Relaxed crystal structures

NOBr (P21/c), relaxed in rev-vdW-DF2:
{"group": "P2_1/c", "cell": {"a": 6.266, "b": 4.572, "c": 9.298, "beta": 112.94}, "sites": [["N", "4e", 0.196, 0.0844, 0.4234], ["Br", "4e", 0.2169, 0.7583, 0.6727], ["O", "4e", 0.323, 0.2275, 0.9551]]}

NaNO3 (R-3c), relaxed in rev-vdW-DF2:
{"group": "R-3c", "cell": {"a": 5.114, "c": 16.457}, "sites": [["Na", "6b", 0, 0, 0], ["N", "6a", 0, 0, 0.25], ["O", "18e", 0.2469, 0, 0.25]]}

NOCl (P21/c), relaxed in rev-vdW-DF2:
{"group": "P2_1/c", "cell": {"a": 6.544, "b": 6.147, "c": 7.698, "beta": 132.09}, "sites": [["N", "4e", 0.2543, 0.1887, 0.3772], ["Cl", "4e", 0.2987, 0.6461, 0.736], ["O", "4e", 0.244, 0.1655, 0.7837]]}

NOF (P212121), relaxed in rev-vdW-DF2:
{"group": "P2_12_12_1", "cell": {"a": 4.115, "b": 4.009, "c": 10.833}, "sites": [["N", "4a", 0.1657, -0.0286, 0.0871], ["O", "4a", 0.1294, 0.0475, 0.6549], ["F", "4a", -0.0533, 0.3215, 0.1168]]}

NOF (P212121), relaxed in r2SCAN+rVV10:
{"group": "P2_12_12_1", "cell": {"a": 3.836, "b": 4.143, "c": 10.09}, "sites": [["N", "4a", 0.1842, -0.0132, 0.0905], ["O", "4a", 0.0839, 0.0501, 0.6544], ["F", "4a", 0.0088, 0.351, 0.1237]]}

AgNO3 (R3c), relaxed in rev-vdW-DF2:
{"group": "R3c", "cell": {"a": 5.188, "c": 16.42}, "sites": [["Ag", "6a", 0, 0, 0], ["N", "6a", 0, 0, 0.2275], ["O", "18b", 0.1191, 0.4003, 0.3936]]}

KNO3 (R3m), relaxed in rev-vdW-DF2:
{"group": "R3m", "cell": {"a": 5.468, "c": 8.727}, "sites": [["K", "3a", 0, 0, 0], ["N", "3a", 0, 0, 0.4337], ["O", "9b", 0.1336, 0.8664, 0.4322]]}

CsNO3 (Pmmn), relaxed in rev-vdW-DF2:
{"group": "Pmmn", "origin": 2, "cell": {"a": 5.551, "b": 6.143, "c": 5.077}, "sites": [["Cs", "2a", 0.25, 0.25, 0.097], ["N", "2b", 0.25, 0.75, 0.4895], ["O", "2b", 0.25, 0.75, 0.2397], ["O", "4e", 0.25, 0.5716, 0.614]]}

KNO2 (Cm), relaxed in rev-vdW-DF2:
{"group": "Cm", "cell": {"a": 7.119, "b": 5.814, "c": 4.037, "beta": 118.87}, "sites": [["K", "2a", 0, 0, 0], ["N", "2a", 0.4691, 0, 0.4334], ["O", "4b", 0.0742, 0.316, 0.5679]]}

HoO(NO3) (Aem2), relaxed in rev-vdW-DF2:
{"group": "Aem2", "cell": {"a": 9.871, "b": 5.404, "c": 5.545}, "sites": [["Ho", "4c", 0.1145, 0.25, 0], ["N", "4c", 0.337, 0.25, 0.3647], ["O", "4a", 0, 0, 0.2407], ["O", "4c", 0.4405, 0.25, 0.4775], ["O", "8d", 0.2752, 0.0489, 0.2959]]}

CsNO2 (P3121), relaxed in rev-vdW-DF2:
{"group": "P3_121", "cell": {"a": 5.902, "c": 7.878}, "sites": [["Cs", "3a", 0.3008, 0, "1/3"], ["N", "3b", 0.3109, 0, "5/6"], ["O", "6c", 0.1083, 0.4804, 0.0505]]}

NbON (P21/c), relaxed in rev-vdW-DF2:
{"group": "P2_1/c", "cell": {"a": 4.981, "b": 5.046, "c": 5.2, "beta": 99.74}, "sites": [["Nb", "4e", 0.2063, 0.0483, 0.2812], ["O", "4e", 0.4381, 0.1765, 0.6522], ["N", "4e", 0.0588, 0.7449, 0.5228]]}

TaON (P21/c), relaxed in rev-vdW-DF2:
{"group": "P2_1/c", "cell": {"a": 4.978, "b": 5.046, "c": 5.201, "beta": 99.64}, "sites": [["Ta", "4e", 0.2061, 0.0456, 0.2841], ["O", "4e", 0.437, 0.1733, 0.6539], ["N", "4e", 0.0584, 0.744, 0.5201]]}
